Relaxed crystal structures

Y5InTe4 (I4/m), relaxed in r2SCAN+rVV10:
{"group": "I4/m", "cell": {"a": 9.756, "c": 6.146}, "sites": [["Y", "2a", 0, 0, 0], ["Y", "8h", 0.2099, 0.4021, 0], ["In", "2b", 0, 0, 0.5], ["Te", "8h", 0.0959, 0.6973, 0]]}

KNd3Te4 (P63/mmc), relaxed in r2SCAN+rVV10:
{"group": "P6_3/mmc", "cell": {"a": 4.513, "c": 30.984}, "sites": [["K", "2c", "1/3", "2/3", 0.25], ["Nd", "2a", 0, 0, 0], ["Nd", "4f", "1/3", "2/3", 0.6174], ["Te", "4e", 0, 0, 0.175], ["Te", "4f", "1/3", "2/3", 0.0586]]}

NaNd3Te4 (P63/mmc), relaxed in r2SCAN+rVV10:
{"group": "P6_3/mmc", "cell": {"a": 4.474, "c": 30.083}, "sites": [["Na", "2c", "1/3", "2/3", 0.25], ["Nd", "2a", 0, 0, 0], ["Nd", "4f", "1/3", "2/3", 0.6222], ["Te", "4e", 0, 0, 0.1823], ["Te", "4f", "1/3", "2/3", 0.061]]}

La3Te2S (P-3m1), relaxed in r2SCAN+rVV10:
{"group": "P-3m1", "cell": {"a": 4.377, "c": 11.103}, "sites": [["La", "1a", 0, 0, 0], ["La", "2d", "1/3", "2/3", 0.3611], ["Te", "2d", "1/3", "2/3", 0.821], ["S", "1b", 0, 0, 0.5]]}

La3Te2S (P-3m1), relaxed in PBEsol:
{"group": "P-3m1", "cell": {"a": 4.321, "c": 11.014}, "sites": [["La", "1a", 0, 0, 0], ["La", "2d", "1/3", "2/3", 0.3611], ["Te", "2d", "1/3", "2/3", 0.8207], ["S", "1b", 0, 0, 0.5]]}

Ca4LaTe5 (I4/mmm), relaxed in r2SCAN+rVV10:
{"group": "I4/mmm", "cell": {"a": 4.503, "c": 31.903}, "sites": [["Ca", "4e", 0, 0, 0.2009], ["Ca", "4e", 0, 0, 0.3993], ["La", "2a", 0, 0, 0], ["Te", "2b", 0, 0, 0.5], ["Te", "4e", 0, 0, 0.1017], ["Te", "4e", 0, 0, 0.3001]]}

Ca4LaTe5 (I4/m), relaxed in r2SCAN+rVV10:
{"group": "I4/m", "cell": {"a": 10.059, "c": 6.371}, "sites": [["La", "2a", 0, 0, 0], ["Ca", "8h", 0.1997, 0.3984, 0], ["Te", "2b", 0, 0, 0.5], ["Te", "8h", 0.1019, 0.6957, 0]]}

Ca4YTe5 (I4/mmm), relaxed in r2SCAN+rVV10:
{"group": "I4/mmm", "cell": {"a": 4.44, "c": 31.534}, "sites": [["Ca", "4e", 0, 0, 0.1996], ["Ca", "4e", 0, 0, 0.4005], ["Y", "2a", 0, 0, 0], ["Te", "2b", 0, 0, 0.5], ["Te", "4e", 0, 0, 0.0983], ["Te", "4e", 0, 0, 0.3004]]}
